Relaxed structures from a DFT study of an adlayer of OH on Ni-terminated δ-Ni2Si(100) (axes b < a < c)

They can include metastable forms and reference structures, such as a clean host or a free molecule. Learned potentials proposed many of the starting structures, and made any amorphous part.

A slab (HNi48OSi24), relaxed in rev-vdW-DF2 with the first 32 atoms held:
74
Lattice="10.2355 0 0 -0.551 10.2207 0 0 0 22.5" pbc="T T F"
Ni 0.311 1.679 6
Ni 7.85 4.234 6
Ni 5.154 6.789 6
Ni 2.457 9.344 6
Ni 4.737 0.949 6.646
Ni 2.041 3.504 6.646
Ni 9.58 6.059 6.646
Ni 6.883 8.614 6.646
Si 9.008 0.055 6.872
Si 6.311 2.61 6.872
Si 3.615 5.165 6.872
Si 0.918 7.72 6.872
Si 2.542 1.332 7.232
Si -0.155 3.887 7.232
Si 7.384 6.443 7.232
Si 4.687 8.998 7.232
Ni 8.507 2.226 7.459
Ni 5.81 4.782 7.459
Ni 3.114 7.337 7.459
Ni 0.417 9.892 7.459
Ni 6.777 0.401 8.104
Ni 4.081 2.956 8.104
Ni 1.384 5.511 8.104
Ni 8.923 8.067 8.104
Ni 0.762 2.154 8.508
Ni 8.3 4.709 8.508
Ni 5.604 7.264 8.508
Ni 2.907 9.819 8.508
Ni 9.268 0.329 9.154
Ni 6.571 2.884 9.154
Ni 3.874 5.439 9.154
Ni 1.178 7.994 9.154
Si 4.998 1.22 9.347
Si 2.299 3.777 9.321
Si 9.838 6.331 9.322
Si 7.14 8.89 9.347
Si 8.729 2.46 9.78
Si 6.045 5.013 9.79
Si 3.338 7.574 9.789
Si 0.634 10.14 9.792
Ni 2.776 1.578 9.913
Ni 0.085 4.138 9.92
Ni 7.615 6.689 9.913
Ni 4.914 9.235 9.925
Ni 7.174 0.819 10.522
Ni 4.494 3.393 10.535
Ni 9.337 8.501 10.536
Ni 1.802 5.957 10.554
Ni 2.474 9.38 11.048
Ni 0.352 1.759 11.074
Ni 7.92 4.275 11.07
Ni 5.186 6.807 11.05
Ni 2.007 3.527 11.546
Ni 4.694 0.916 11.574
Ni 9.596 6.021 11.551
Ni 6.853 8.568 11.576
Si 2.507 1.342 12.236
Ni 8.434 2.147 12.174
Ni 5.803 4.732 12.211
Si 3.576 5.105 12.231
Si 7.395 6.405 12.239
Ni 3.081 7.306 12.219
Si 0.855 7.675 12.218
Si 4.656 8.965 12.249
Ni 0.369 9.884 12.212
Si 6.216 2.512 12.291
Si 9.996 3.821 12.268
Si 8.364 10.172 12.296
Ni 6.715 0.336 12.897
Ni 4.022 2.929 12.889
Ni 8.898 8.006 12.891
Ni 1.394 5.52 12.967
O 0.157 4.2 13.944
H 0.635 3.478 14.397

A slab (HNi48OSi24), relaxed in rev-vdW-DF2 with the first 32 atoms held:
74
Lattice="10.2355 0 0 -0.551 10.2207 0 0 0 22.5" pbc="T T F"
Ni 0.311 1.679 6
Ni 7.85 4.234 6
Ni 5.154 6.789 6
Ni 2.457 9.344 6
Ni 4.737 0.949 6.646
Ni 2.041 3.504 6.646
Ni 9.58 6.059 6.646
Ni 6.883 8.614 6.646
Si 9.008 0.055 6.872
Si 6.311 2.61 6.872
Si 3.615 5.165 6.872
Si 0.918 7.72 6.872
Si 2.542 1.332 7.232
Si -0.155 3.887 7.232
Si 7.384 6.443 7.232
Si 4.687 8.998 7.232
Ni 8.507 2.226 7.459
Ni 5.81 4.782 7.459
Ni 3.114 7.337 7.459
Ni 0.417 9.892 7.459
Ni 6.777 0.401 8.104
Ni 4.081 2.956 8.104
Ni 1.384 5.511 8.104
Ni 8.923 8.067 8.104
Ni 0.762 2.154 8.508
Ni 8.3 4.709 8.508
Ni 5.604 7.264 8.508
Ni 2.907 9.819 8.508
Ni 9.268 0.329 9.154
Ni 6.571 2.884 9.154
Ni 3.874 5.439 9.154
Ni 1.178 7.994 9.154
Si 4.997 1.226 9.353
Si 2.303 3.778 9.354
Si 9.835 6.336 9.358
Si 7.145 8.883 9.357
Si 8.725 2.469 9.789
Si 6.03 5.016 9.795
Si 3.348 7.566 9.791
Si 0.648 10.136 9.786
Ni 2.777 1.581 9.929
Ni 0.079 4.136 9.924
Ni 7.615 6.685 9.95
Ni 4.923 9.245 9.923
Ni 7.197 0.826 10.538
Ni 1.785 5.953 10.537
Ni 9.342 8.509 10.522
Ni 4.51 3.409 10.563
Ni 0.318 1.716 11.046
Ni 7.891 4.311 11.01
Ni 5.243 6.839 11.025
Ni 2.494 9.353 11.046
Ni 4.697 0.891 11.579
Ni 1.985 3.461 11.58
Ni 9.552 6.05 11.606
Ni 6.877 8.6 11.606
Ni 8.439 2.235 12.199
Ni 5.736 4.712 12.241
Ni 3.125 7.269 12.196
Ni 0.395 9.869 12.19
Si 8.944 0.037 12.301
Si 2.51 1.299 12.257
Si 6.199 2.508 12.257
Si -0.199 3.884 12.26
Si 3.513 5.047 12.265
Si 7.417 6.498 12.337
Si 0.9 7.656 12.29
Si 4.688 8.956 12.26
Ni 6.73 0.366 12.91
Ni 4 2.871 12.92
Ni 1.342 5.466 12.907
Ni 8.96 8.106 12.881
O 6.755 5.746 13.757
H 7.385 5.156 14.216

A slab (H4Ni48O4Si24), relaxed in rev-vdW-DF2 with the first 32 atoms held:
80
Lattice="10.2355 0 0 -0.551 10.2207 0 0 0 22.5" pbc="T T F"
Ni 0.311 1.679 6
Ni 7.85 4.234 6
Ni 5.154 6.789 6
Ni 2.457 9.344 6
Ni 4.737 0.949 6.646
Ni 2.041 3.504 6.646
Ni 9.58 6.059 6.646
Ni 6.883 8.614 6.646
Si 9.008 0.055 6.872
Si 6.311 2.61 6.872
Si 3.615 5.165 6.872
Si 0.918 7.72 6.872
Si 2.542 1.332 7.232
Si -0.155 3.887 7.232
Si 7.384 6.443 7.232
Si 4.687 8.998 7.232
Ni 8.507 2.226 7.459
Ni 5.81 4.782 7.459
Ni 3.114 7.337 7.459
Ni 0.417 9.892 7.459
Ni 6.777 0.401 8.104
Ni 4.081 2.956 8.104
Ni 1.384 5.511 8.104
Ni 8.923 8.067 8.104
Ni 0.762 2.154 8.508
Ni 8.3 4.709 8.508
Ni 5.604 7.264 8.508
Ni 2.907 9.819 8.508
Ni 9.268 0.329 9.154
Ni 6.571 2.884 9.154
Ni 3.874 5.439 9.154
Ni 1.178 7.994 9.154
Si 4.99 1.216 9.305
Si 2.294 3.772 9.304
Si 9.832 6.327 9.304
Si 7.136 8.882 9.304
Si 8.732 2.463 9.783
Si 6.036 5.018 9.783
Si 3.339 7.574 9.783
Si 0.643 10.129 9.783
Ni 2.77 1.575 9.9
Ni 0.073 4.13 9.901
Ni 7.612 6.685 9.9
Ni 4.915 9.24 9.901
Ni 7.173 0.818 10.532
Ni 4.476 3.374 10.533
Ni 1.78 5.929 10.532
Ni 9.319 8.484 10.533
Ni 0.363 1.729 11.099
Ni 7.903 4.285 11.099
Ni 5.205 6.84 11.099
Ni 2.509 9.395 11.099
Ni 4.717 0.925 11.522
Ni 2.02 3.48 11.521
Ni 9.559 6.035 11.522
Ni 6.862 8.591 11.522
Ni 8.446 2.161 12.179
Si 6.236 2.53 12.198
Ni 5.75 4.716 12.179
Si 3.54 5.085 12.197
Ni 3.053 7.272 12.179
Si 0.843 7.64 12.198
Ni 0.357 9.826 12.179
Si 8.383 10.196 12.197
Si 2.49 1.262 12.251
Si 10.029 3.817 12.251
Si 7.332 6.372 12.251
Si 4.635 8.927 12.251
Ni 6.765 0.387 12.931
Ni 4.068 2.943 12.931
Ni 1.372 5.498 12.931
Ni 8.91 8.053 12.931
O 2.844 1.635 13.954
O 0.149 4.188 13.955
O 7.686 6.745 13.954
O 4.991 9.299 13.955
H 2.105 2.092 14.406
H 9.646 4.645 14.407
H 6.948 7.202 14.406
H 4.253 9.755 14.407

A slab (H4Ni48O4Si24), relaxed in rev-vdW-DF2 with the first 32 atoms held:
80
Lattice="10.2355 0 0 -0.551 10.2207 0 0 0 22.5" pbc="T T F"
Ni 0.311 1.679 6
Ni 7.85 4.234 6
Ni 5.154 6.789 6
Ni 2.457 9.344 6
Ni 4.737 0.949 6.646
Ni 2.041 3.504 6.646
Ni 9.58 6.059 6.646
Ni 6.883 8.614 6.646
Si 9.008 0.055 6.872
Si 6.311 2.61 6.872
Si 3.615 5.165 6.872
Si 0.918 7.72 6.872
Si 2.542 1.332 7.232
Si -0.155 3.887 7.232
Si 7.384 6.443 7.232
Si 4.687 8.998 7.232
Ni 8.507 2.226 7.459
Ni 5.81 4.782 7.459
Ni 3.114 7.337 7.459
Ni 0.417 9.892 7.459
Ni 6.777 0.401 8.104
Ni 4.081 2.956 8.104
Ni 1.384 5.511 8.104
Ni 8.923 8.067 8.104
Ni 0.762 2.154 8.508
Ni 8.3 4.709 8.508
Ni 5.604 7.264 8.508
Ni 2.907 9.819 8.508
Ni 9.268 0.329 9.154
Ni 6.571 2.884 9.154
Ni 3.874 5.439 9.154
Ni 1.178 7.994 9.154
Si 4.995 1.213 9.345
Si 2.299 3.771 9.3
Si 9.833 6.331 9.299
Si 7.133 8.885 9.346
Si 8.738 2.473 9.777
Si 6.037 5.016 9.78
Si 3.338 7.577 9.793
Si 0.641 10.131 9.781
Ni 2.776 1.575 9.91
Ni 0.087 4.142 9.896
Ni 7.615 6.687 9.913
Ni 4.91 9.231 9.933
Ni 7.172 0.815 10.505
Ni 4.484 3.363 10.536
Ni 9.303 8.492 10.536
Ni 1.811 5.963 10.569
Ni 5.198 6.846 11.04
Ni 0.368 1.728 11.093
Ni 7.891 4.297 11.096
Ni 2.523 9.402 11.051
Ni 2.013 3.486 11.515
Ni 9.561 6.035 11.514
Ni 4.69 0.943 11.591
Ni 6.865 8.56 11.594
Ni 8.454 2.17 12.143
Si 10.015 3.833 12.246
Ni 5.732 4.736 12.172
Si 3.527 5.093 12.157
Ni 3.052 7.279 12.24
Si 0.848 7.63 12.16
Ni 0.373 9.814 12.166
Si 8.401 10.192 12.241
Si 2.458 1.279 12.266
Si 6.236 2.556 12.264
Si 7.316 6.369 12.273
Si 4.711 9.039 12.323
Ni 6.79 0.415 12.852
Ni 4.043 2.973 12.952
Ni 1.358 5.481 12.955
Ni 8.939 8.031 12.954
O 4.041 8.341 13.784
O 2.735 1.733 13.966
O 0.109 4.2 13.959
O 7.776 6.673 13.962
H 4.67 7.754 14.249
H 8.304 5.942 14.345
H 0.598 3.482 14.413
H 3.192 1.031 14.471

A slab (H4Ni48O4Si24), relaxed in rev-vdW-DF2 with the first 32 atoms held:
80
Lattice="10.2355 0 0 -0.551 10.2207 0 0 0 22.5" pbc="T T F"
Ni 0.311 1.679 6
Ni 7.85 4.234 6
Ni 5.154 6.789 6
Ni 2.457 9.344 6
Ni 4.737 0.949 6.646
Ni 2.041 3.504 6.646
Ni 9.58 6.059 6.646
Ni 6.883 8.614 6.646
Si 9.008 0.055 6.872
Si 6.311 2.61 6.872
Si 3.615 5.165 6.872
Si 0.918 7.72 6.872
Si 2.542 1.332 7.232
Si -0.155 3.887 7.232
Si 7.384 6.443 7.232
Si 4.687 8.998 7.232
Ni 8.507 2.226 7.459
Ni 5.81 4.782 7.459
Ni 3.114 7.337 7.459
Ni 0.417 9.892 7.459
Ni 6.777 0.401 8.104
Ni 4.081 2.956 8.104
Ni 1.384 5.511 8.104
Ni 8.923 8.067 8.104
Ni 0.762 2.154 8.508
Ni 8.3 4.709 8.508
Ni 5.604 7.264 8.508
Ni 2.907 9.819 8.508
Ni 9.268 0.329 9.154
Ni 6.571 2.884 9.154
Ni 3.874 5.439 9.154
Ni 1.178 7.994 9.154
Si 2.292 3.768 9.258
Si 9.833 6.327 9.342
Si 7.133 8.879 9.258
Si 4.993 1.218 9.357
Si 8.726 2.467 9.782
Si 6.039 5.013 9.782
Si 3.338 7.578 9.782
Si 0.646 10.13 9.782
Ni 2.771 1.575 9.904
Ni 0.075 4.129 9.905
Ni 7.613 6.685 9.905
Ni 4.918 9.239 9.904
Ni 7.156 0.835 10.537
Ni 4.493 3.358 10.537
Ni 1.769 5.949 10.532
Ni 9.339 8.475 10.532
Ni 0.352 1.736 11.098
Ni 7.904 4.291 11.087
Ni 5.209 6.833 11.097
Ni 2.508 9.398 11.089
Ni 2.038 3.521 11.457
Ni 6.9 8.613 11.457
Ni 4.685 0.893 11.598
Ni 9.537 6.014 11.58
Si 8.963 0.007 12.161
Ni 8.427 2.182 12.181
Ni 5.77 4.699 12.181
Si 3.569 5.117 12.161
Ni 3.047 7.295 12.182
Si 0.825 7.622 12.206
Ni 0.379 9.823 12.182
Si 2.44 1.323 12.252
Si 6.205 2.498 12.258
Si -0.201 3.809 12.261
Si 7.308 6.393 12.261
Si 4.683 8.896 12.252
Ni 6.796 0.355 12.928
Ni 4.034 2.973 12.928
Ni 1.403 5.484 12.934
Ni 8.895 8.084 12.934
O 0.333 4.057 13.926
O 7.527 6.939 13.926
O 2.578 1.881 13.957
O 5.233 9.064 13.956
H 0.921 3.33 14.231
H 6.769 7.487 14.231
H 2.891 1.207 14.59
H 4.544 9.34 14.59

A slab (H4Ni48O4Si24), relaxed in rev-vdW-DF2 with the first 32 atoms held:
80
Lattice="10.2355 0 0 -0.551 10.2207 0 0 0 22.5" pbc="T T F"
Ni 0.311 1.679 6
Ni 7.85 4.234 6
Ni 5.154 6.789 6
Ni 2.457 9.344 6
Ni 4.737 0.949 6.646
Ni 2.041 3.504 6.646
Ni 9.58 6.059 6.646
Ni 6.883 8.614 6.646
Si 9.008 0.055 6.872
Si 6.311 2.61 6.872
Si 3.615 5.165 6.872
Si 0.918 7.72 6.872
Si 2.542 1.332 7.232
Si -0.155 3.887 7.232
Si 7.384 6.443 7.232
Si 4.687 8.998 7.232
Ni 8.507 2.226 7.459
Ni 5.81 4.782 7.459
Ni 3.114 7.337 7.459
Ni 0.417 9.892 7.459
Ni 6.777 0.401 8.104
Ni 4.081 2.956 8.104
Ni 1.384 5.511 8.104
Ni 8.923 8.067 8.104
Ni 0.762 2.154 8.508
Ni 8.3 4.709 8.508
Ni 5.604 7.264 8.508
Ni 2.907 9.819 8.508
Ni 9.268 0.329 9.154
Ni 6.571 2.884 9.154
Ni 3.874 5.439 9.154
Ni 1.178 7.994 9.154
Si 4.991 1.218 9.339
Si 2.294 3.77 9.303
Si 9.834 6.326 9.308
Si 7.133 8.881 9.267
Si 8.728 2.466 9.782
Si 6.036 5.012 9.783
Si 3.338 7.576 9.783
Si 0.647 10.131 9.782
Ni 2.771 1.573 9.913
Ni 0.072 4.131 9.905
Ni 7.614 6.685 9.89
Ni 4.917 9.239 9.9
Ni 7.163 0.828 10.535
Ni 4.477 3.365 10.538
Ni 1.78 5.933 10.534
Ni 9.331 8.483 10.527
Ni 0.351 1.73 11.099
Ni 7.906 4.293 11.094
Ni 5.211 6.836 11.092
Ni 2.508 9.396 11.1
Ni 2.01 3.493 11.521
Ni 9.552 6.042 11.528
Ni 6.893 8.602 11.47
Ni 4.705 0.9 11.569
Ni 8.433 2.175 12.179
Si 6.22 2.509 12.242
Ni 5.754 4.704 12.178
Si 3.544 5.093 12.182
Si 7.318 6.383 12.238
Ni 3.056 7.28 12.181
Si 0.842 7.641 12.197
Ni 0.366 9.826 12.181
Si 8.399 10.215 12.173
Si 2.453 1.295 12.262
Si 10.025 3.818 12.26
Si 4.677 8.899 12.252
Ni 6.789 0.361 12.928
Ni 4.053 2.953 12.94
Ni 1.373 5.507 12.936
Ni 8.905 8.071 12.924
O 0.115 4.243 13.945
O 7.604 6.842 13.931
O 2.755 1.725 13.954
O 5.207 9.084 13.957
H 6.852 7.359 14.296
H 9.605 4.711 14.371
H 3.157 1.014 14.486
H 4.51 9.347 14.588

A slab (H6Ni48O6Si24), relaxed in rev-vdW-DF2 with the first 32 atoms held:
84
Lattice="10.2355 0 0 -0.551 10.2207 0 0 0 22.5" pbc="T T F"
Ni 0.311 1.679 6
Ni 7.85 4.234 6
Ni 5.154 6.789 6
Ni 2.457 9.344 6
Ni 4.737 0.949 6.646
Ni 2.041 3.504 6.646
Ni 9.58 6.059 6.646
Ni 6.883 8.614 6.646
Si 9.008 0.055 6.872
Si 6.311 2.61 6.872
Si 3.615 5.165 6.872
Si 0.918 7.72 6.872
Si 2.542 1.332 7.232
Si -0.155 3.887 7.232
Si 7.384 6.443 7.232
Si 4.687 8.998 7.232
Ni 8.507 2.226 7.459
Ni 5.81 4.782 7.459
Ni 3.114 7.337 7.459
Ni 0.417 9.892 7.459
Ni 6.777 0.401 8.104
Ni 4.081 2.956 8.104
Ni 1.384 5.511 8.104
Ni 8.923 8.067 8.104
Ni 0.762 2.154 8.508
Ni 8.3 4.709 8.508
Ni 5.604 7.264 8.508
Ni 2.907 9.819 8.508
Ni 9.268 0.329 9.154
Ni 6.571 2.884 9.154
Ni 3.874 5.439 9.154
Ni 1.178 7.994 9.154
Si 2.293 3.772 9.263
Si 7.136 8.882 9.263
Si 4.998 1.22 9.386
Si 9.84 6.331 9.386
Si 8.709 2.484 9.784
Si 6.045 5.004 9.772
Si 3.315 7.594 9.785
Si 0.652 10.114 9.772
Ni 2.768 1.573 9.891
Ni 0.085 4.127 9.915
Ni 7.61 6.684 9.891
Ni 4.927 9.237 9.914
Ni 7.182 0.795 10.519
Ni 4.45 3.35 10.541
Ni 1.788 5.906 10.519
Ni 9.293 8.46 10.541
Ni 0.302 1.709 11.119
Ni 7.982 4.381 11.08
Ni 5.143 6.82 11.119
Ni 2.589 9.492 11.079
Ni 2.042 3.459 11.464
Ni 6.884 8.569 11.464
Ni 4.749 1.006 11.646
Ni 9.591 6.116 11.646
Si 8.988 0.076 12.034
Si 3.595 5.186 12.035
Ni 5.806 4.618 12.086
Ni 0.413 9.727 12.087
Si 2.446 1.279 12.25
Ni 8.32 2.25 12.184
Si 7.288 6.39 12.25
Ni 2.926 7.361 12.184
Si -0.205 3.806 12.251
Si 4.637 8.918 12.251
Si 6.148 2.457 12.8
Si 0.754 7.567 12.802
Ni 6.867 0.278 12.902
Ni 1.474 5.388 12.902
Ni 3.893 3.121 13.037
Ni 8.735 8.232 13.037
O 2.571 1.757 13.939
O 7.412 6.868 13.939
O 0.284 4.03 13.957
O 5.125 9.14 13.958
H 1.77 2.24 14.24
H 6.611 7.351 14.239
O 5.488 2.752 14.418
O 0.092 7.861 14.419
H 9.848 4.485 14.503
H 4.453 9.595 14.503
H 5.812 3.573 14.835
H 0.416 8.682 14.836

A slab (H6Ni48O6Si24), relaxed in rev-vdW-DF2 with the first 32 atoms held:
84
Lattice="10.2355 0 0 -0.551 10.2207 0 0 0 22.5" pbc="T T F"
Ni 0.311 1.679 6
Ni 7.85 4.234 6
Ni 5.154 6.789 6
Ni 2.457 9.344 6
Ni 4.737 0.949 6.646
Ni 2.041 3.504 6.646
Ni 9.58 6.059 6.646
Ni 6.883 8.614 6.646
Si 9.008 0.055 6.872
Si 6.311 2.61 6.872
Si 3.615 5.165 6.872
Si 0.918 7.72 6.872
Si 2.542 1.332 7.232
Si -0.155 3.887 7.232
Si 7.384 6.443 7.232
Si 4.687 8.998 7.232
Ni 8.507 2.226 7.459
Ni 5.81 4.782 7.459
Ni 3.114 7.337 7.459
Ni 0.417 9.892 7.459
Ni 6.777 0.401 8.104
Ni 4.081 2.956 8.104
Ni 1.384 5.511 8.104
Ni 8.923 8.067 8.104
Ni 0.762 2.154 8.508
Ni 8.3 4.709 8.508
Ni 5.604 7.264 8.508
Ni 2.907 9.819 8.508
Ni 9.268 0.329 9.154
Ni 6.571 2.884 9.154
Ni 3.874 5.439 9.154
Ni 1.178 7.994 9.154
Si 4.991 1.217 9.267
Si 9.832 6.326 9.261
Si 2.298 3.778 9.383
Si 7.142 8.887 9.382
Si 8.752 2.446 9.769
Si 6.018 5.037 9.77
Si 3.349 7.552 9.791
Si 0.623 10.138 9.79
Ni 2.781 1.568 9.903
Ni 0.074 4.13 9.898
Ni 7.613 6.687 9.896
Ni 4.908 9.248 9.909
Ni 7.154 0.8 10.536
Ni 4.455 3.36 10.541
Ni 1.741 5.934 10.522
Ni 9.329 8.446 10.518
Ni 0.458 1.813 11.076
Ni 7.867 4.242 11.114
Ni 5.287 6.941 11.081
Ni 2.467 9.348 11.126
Ni 4.733 0.943 11.479
Ni 9.537 6.011 11.451
Ni 2.097 3.514 11.642
Ni 6.898 8.682 11.641
Si 6.326 2.614 11.995
Ni 8.532 2.043 12.096
Ni 5.642 4.793 12.098
Si 0.916 7.714 12.077
Si 2.508 1.225 12.245
Si 7.33 6.365 12.246
Ni 3.124 7.153 12.175
Ni 0.241 9.891 12.174
Si 10.011 3.813 12.25
Si 4.595 8.945 12.255
Si 3.46 4.994 12.785
Si 8.31 10.11 12.819
Ni 1.244 5.586 12.91
Ni 9.013 7.929 12.894
Ni 6.61 0.569 13.037
Ni 4.278 2.79 13.037
O 3.017 1.357 13.941
O -0.014 4.292 13.947
O 4.739 9.44 13.933
O 7.774 6.618 13.96
H 3.932 9.909 14.244
H 9.451 4.803 14.277
O 8.21 0.169 14.44
O 3.764 4.326 14.409
H 2.394 1.842 14.52
H 7.112 7.138 14.46
H 8.54 0.984 14.863
H 4.539 4.712 14.858

A slab (H6Ni48O6Si24), relaxed in rev-vdW-DF2 with the first 32 atoms held:
84
Lattice="10.2355 0 0 -0.551 10.2207 0 0 0 22.5" pbc="T T F"
Ni 0.311 1.679 6
Ni 7.85 4.234 6
Ni 5.154 6.789 6
Ni 2.457 9.344 6
Ni 4.737 0.949 6.646
Ni 2.041 3.504 6.646
Ni 9.58 6.059 6.646
Ni 6.883 8.614 6.646
Si 9.008 0.055 6.872
Si 6.311 2.61 6.872
Si 3.615 5.165 6.872
Si 0.918 7.72 6.872
Si 2.542 1.332 7.232
Si -0.155 3.887 7.232
Si 7.384 6.443 7.232
Si 4.687 8.998 7.232
Ni 8.507 2.226 7.459
Ni 5.81 4.782 7.459
Ni 3.114 7.337 7.459
Ni 0.417 9.892 7.459
Ni 6.777 0.401 8.104
Ni 4.081 2.956 8.104
Ni 1.384 5.511 8.104
Ni 8.923 8.067 8.104
Ni 0.762 2.154 8.508
Ni 8.3 4.709 8.508
Ni 5.604 7.264 8.508
Ni 2.907 9.819 8.508
Ni 9.268 0.329 9.154
Ni 6.571 2.884 9.154
Ni 3.874 5.439 9.154
Ni 1.178 7.994 9.154
Si 4.991 1.218 9.261
Si 9.833 6.326 9.263
Si 2.302 3.776 9.39
Si 7.143 8.886 9.382
Si 8.742 2.45 9.775
Si 6.01 5.038 9.787
Si 3.349 7.556 9.773
Si 0.619 10.15 9.784
Ni 2.781 1.57 9.912
Ni 0.071 4.127 9.892
Ni 7.624 6.681 9.912
Ni 4.914 9.241 9.888
Ni 7.149 0.797 10.541
Ni 4.483 3.349 10.52
Ni 1.75 5.904 10.542
Ni 9.326 8.461 10.517
Ni 0.441 1.825 11.083
Ni 7.832 4.268 11.124
Ni 5.29 6.941 11.074
Ni 2.455 9.368 11.114
Ni 4.743 0.906 11.462
Ni 9.576 6.013 11.465
Ni 6.899 8.675 11.64
Ni 2.049 3.561 11.651
Si 6.284 2.638 12.047
Si 0.9 7.744 12.02
Ni 8.497 2.07 12.09
Ni 3.114 7.161 12.088
Si 2.504 1.242 12.245
Ni 5.609 4.813 12.19
Si 4.595 8.941 12.244
Ni 0.234 9.915 12.179
Si 9.983 3.838 12.25
Si 7.329 6.365 12.252
Si 3.442 5.012 12.844
Si 8.296 10.128 12.793
Ni 4.155 2.837 12.904
Ni 9.014 7.946 12.901
Ni 6.591 0.567 13.035
Ni 1.187 5.695 13.045
O -0.115 4.322 13.949
O 4.732 9.421 13.926
O 2.984 1.425 13.961
O 7.816 6.592 13.956
H 3.923 9.879 14.245
H 9.316 4.8 14.25
O 8.188 0.194 14.415
O 2.767 5.413 14.428
H 2.26 1.767 14.521
H 7.138 7.041 14.501
H 8.508 1.017 14.831
H 2.557 4.647 14.995

A slab (H6Ni48O6Si24), relaxed in rev-vdW-DF2 with the first 32 atoms held:
84
Lattice="10.2355 0 0 -0.551 10.2207 0 0 0 22.5" pbc="T T F"
Ni 0.311 1.679 6
Ni 7.85 4.234 6
Ni 5.154 6.789 6
Ni 2.457 9.344 6
Ni 4.737 0.949 6.646
Ni 2.041 3.504 6.646
Ni 9.58 6.059 6.646
Ni 6.883 8.614 6.646
Si 9.008 0.055 6.872
Si 6.311 2.61 6.872
Si 3.615 5.165 6.872
Si 0.918 7.72 6.872
Si 2.542 1.332 7.232
Si -0.155 3.887 7.232
Si 7.384 6.443 7.232
Si 4.687 8.998 7.232
Ni 8.507 2.226 7.459
Ni 5.81 4.782 7.459
Ni 3.114 7.337 7.459
Ni 0.417 9.892 7.459
Ni 6.777 0.401 8.104
Ni 4.081 2.956 8.104
Ni 1.384 5.511 8.104
Ni 8.923 8.067 8.104
Ni 0.762 2.154 8.508
Ni 8.3 4.709 8.508
Ni 5.604 7.264 8.508
Ni 2.907 9.819 8.508
Ni 9.268 0.329 9.154
Ni 6.571 2.884 9.154
Ni 3.874 5.439 9.154
Ni 1.178 7.994 9.154
Si 2.294 3.772 9.259
Si 7.137 8.881 9.267
Si 4.995 1.223 9.382
Si 9.839 6.332 9.388
Si 8.715 2.483 9.769
Si 6.045 4.998 9.793
Si 3.317 7.582 9.793
Si 0.663 10.109 9.768
Ni 2.771 1.576 9.895
Ni 0.074 4.131 9.894
Ni 7.604 6.691 9.91
Ni 4.927 9.233 9.901
Ni 7.151 0.804 10.539
Ni 4.44 3.381 10.523
Ni 1.788 5.89 10.519
Ni 9.295 8.464 10.537
Ni 0.336 1.682 11.108
Ni 7.982 4.384 11.086
Ni 5.156 6.795 11.128
Ni 2.608 9.482 11.072
Ni 2.004 3.458 11.449
Ni 6.873 8.606 11.48
Ni 4.797 0.964 11.64
Ni 9.59 6.128 11.648
Si 9.02 0.059 11.98
Ni 8.343 2.234 12.093
Si 3.603 5.163 12.088
Ni 0.444 9.701 12.094
Si 2.475 1.254 12.244
Si -0.198 3.799 12.237
Ni 5.814 4.605 12.18
Ni 2.924 7.341 12.181
Si 4.647 8.892 12.245
Si 7.289 6.392 12.255
Si 6.162 2.445 12.78
Ni 3.942 3.033 12.914
Ni 1.455 5.381 12.896
Si 0.765 7.558 12.862
Ni 6.97 0.234 13.034
Ni 8.747 8.252 13.045
O 2.692 1.734 13.933
O 7.439 6.893 13.942
O 5.155 9.02 13.94
O 0.234 4.015 13.962
H 6.628 7.357 14.248
H 1.911 2.217 14.28
O 6.464 1.769 14.403
O 0.095 7.962 14.445
H 9.747 4.433 14.47
H 4.524 9.492 14.521
H 7.247 2.142 14.851
H -0.113 7.2 15.018

A slab (H8Ni48O8Si24), relaxed in rev-vdW-DF2 with the first 32 atoms held:
88
Lattice="10.2355 0 0 -0.551 10.2207 0 0 0 22.5" pbc="T T F"
Ni 0.311 1.679 6
Ni 7.85 4.234 6
Ni 5.154 6.789 6
Ni 2.457 9.344 6
Ni 4.737 0.949 6.646
Ni 2.041 3.504 6.646
Ni 9.58 6.059 6.646
Ni 6.883 8.614 6.646
Si 9.008 0.055 6.872
Si 6.311 2.61 6.872
Si 3.615 5.165 6.872
Si 0.918 7.72 6.872
Si 2.542 1.332 7.232
Si -0.155 3.887 7.232
Si 7.384 6.443 7.232
Si 4.687 8.998 7.232
Ni 8.507 2.226 7.459
Ni 5.81 4.782 7.459
Ni 3.114 7.337 7.459
Ni 0.417 9.892 7.459
Ni 6.777 0.401 8.104
Ni 4.081 2.956 8.104
Ni 1.384 5.511 8.104
Ni 8.923 8.067 8.104
Ni 0.762 2.154 8.508
Ni 8.3 4.709 8.508
Ni 5.604 7.264 8.508
Ni 2.907 9.819 8.508
Ni 9.268 0.329 9.154
Ni 6.571 2.884 9.154
Ni 3.874 5.439 9.154
Ni 1.178 7.994 9.154
Si 4.994 1.213 9.284
Si 9.836 6.324 9.283
Si 2.295 3.771 9.44
Si 7.137 8.882 9.441
Si 8.761 2.447 9.774
Si 6.003 5.052 9.789
Si 3.368 7.558 9.774
Si 0.609 10.163 9.788
Ni 2.798 1.579 9.914
Ni 0.079 4.141 9.917
Ni 7.64 6.69 9.914
Ni 4.921 9.252 9.918
Ni 7.225 0.762 10.605
Ni 4.438 3.415 10.588
Ni 1.832 5.872 10.604
Ni 9.28 8.526 10.588
Ni 0.493 1.856 11.024
Ni 7.878 4.321 10.958
Ni 5.335 6.966 11.024
Ni 2.484 9.431 10.959
Ni 4.725 0.887 11.505
Ni 9.568 5.997 11.504
Si 6.346 2.665 11.752
Ni 2.087 3.546 11.793
Si 0.953 7.776 11.751
Ni 6.929 8.655 11.794
Ni 8.545 2.134 12.087
Ni 3.152 7.244 12.087
Ni 5.689 4.817 12.194
Ni 0.295 9.927 12.194
Si 2.607 1.372 12.309
Si -0.1 3.931 12.327
Si 7.45 6.482 12.309
Si 4.742 9.041 12.328
Si 3.48 5.034 12.754
Si 8.322 10.144 12.755
Ni 4.333 2.784 13.025
Ni 9.175 7.894 13.024
Ni 6.542 0.693 13.087
Ni 1.148 5.804 13.086
O 9.291 3.307 13.744
O 3.897 8.417 13.745
O 2.108 0.517 13.771
O 6.953 5.625 13.771
H 8.542 3.893 13.994
H 3.148 9.002 13.995
O 5.347 1.715 14.33
O -0.045 6.826 14.33
O 8.33 0.251 14.387
H 1.604 1.075 14.397
O 2.938 5.359 14.386
H 6.451 6.182 14.399
H 8.623 1.119 14.729
H 3.23 6.227 14.73
H 4.767 1.116 14.833
H 9.611 6.228 14.834
